Relaxed structures: ZnSe/Hg0.3125Zn0.6875S0.625Se0.375 on GaAs(001)

Each layer is strained to the substrate's lattice, and an alloy is one quasirandom cell.

A superlattice of the two layers (Hg9S15Se33Zn39), relaxed in r2SCAN:
96
Lattice="7.9917 0 0 0 7.9917 0 0 0 33.7785" pbc="T T T"
Zn 3.968 4.022 0.76
Zn 0.032 4.08 0.774
Zn 0.031 7.914 0.794
Zn 3.968 7.968 0.784
Se 5.995 4.033 2.136
Se 2 4.011 2.203
Se 2 7.976 2.22
Se 5.995 7.957 2.153
Zn 5.999 2.005 3.512
Zn 1.994 2.003 3.581
Zn 2.006 5.986 3.616
Zn 5.985 5.989 3.588
Se 4.013 2 4.954
Se 7.974 1.999 4.957
Se 4.003 5.991 5.003
Se 7.982 5.99 4.987
Zn 3.998 0.014 6.375
Zn 7.979 0.007 6.365
Zn 3.998 3.98 6.38
Zn 7.98 3.985 6.371
Se 1.989 3.989 7.771
Se 5.993 3.99 7.783
Se 1.987 7.991 7.765
Se 5.993 7.99 7.777
Zn 1.979 1.99 9.17
Zn 5.994 1.992 9.174
Zn 1.979 5.991 9.172
Zn 5.994 5.991 9.177
Se 3.987 1.986 10.554
Se 7.982 1.995 10.583
Se 3.987 5.995 10.564
Se 7.982 5.987 10.596
Zn 3.988 3.983 11.941
Zn 3.991 0.001 11.965
Zn 7.975 0.004 11.989
Zn 7.975 3.981 11.999
Se 1.999 0.006 13.367
Se 5.973 0.013 13.389
Se 2.015 3.977 13.362
Se 5.955 3.971 13.381
Zn 2.027 5.988 14.739
Zn 2.03 1.99 14.785
Zn 5.941 1.993 14.828
Zn 5.958 5.987 14.753
Se 0.012 2.068 16.136
Se 0.004 5.924 16.069
Se 3.984 6.023 16.193
Se 3.961 1.947 16.284
Zn 0.032 4.025 17.555
Zn 3.96 4.022 17.576
Zn 3.967 7.931 17.738
Hg 0.028 7.969 17.732
Se 6.008 4.034 18.885
Se 1.978 4.154 19.012
S 5.862 7.962 19.067
S 2.125 7.839 19.187
Hg 2.005 2.008 20.506
Hg 5.985 2.015 20.551
Zn 2.007 6.011 20.639
Hg 6.064 5.981 20.67
S 3.888 5.858 21.998
S 3.989 2.14 22.104
S 0.152 6.009 22.118
Se 0.009 1.984 22.228
Zn 3.977 4.023 23.423
Hg 3.997 7.974 23.394
Zn 0.027 4.085 23.488
Zn 0.029 7.9 23.525
S 2.036 4.021 24.742
S 5.965 4.038 24.704
S 6.098 7.967 24.842
S 1.915 7.973 24.871
Zn 2.018 2.03 26.008
Zn 5.981 2.037 26.001
Zn 2.077 5.967 26.064
Zn 5.919 5.967 26.06
Se 0.004 5.889 27.338
Se 3.989 1.977 27.445
Se 0.011 2.115 27.375
S 3.995 6.016 27.399
Zn 3.974 4.084 28.715
Zn 0.031 4.024 28.848
Zn 3.975 7.898 28.825
Hg 0.026 7.984 28.918
Se 5.964 4.039 30.112
Se 2.038 4.157 30.219
S 5.834 7.952 30.201
S 2.16 7.832 30.308
Hg 2.093 1.978 31.659
Hg 5.883 1.978 31.721
Zn 2.051 6.042 31.805
Hg 5.997 6.016 31.862
S 0.154 6.01 33.206
Se 0.009 1.991 33.28
S 3.872 6.001 33.269
S 3.975 1.991 33.39
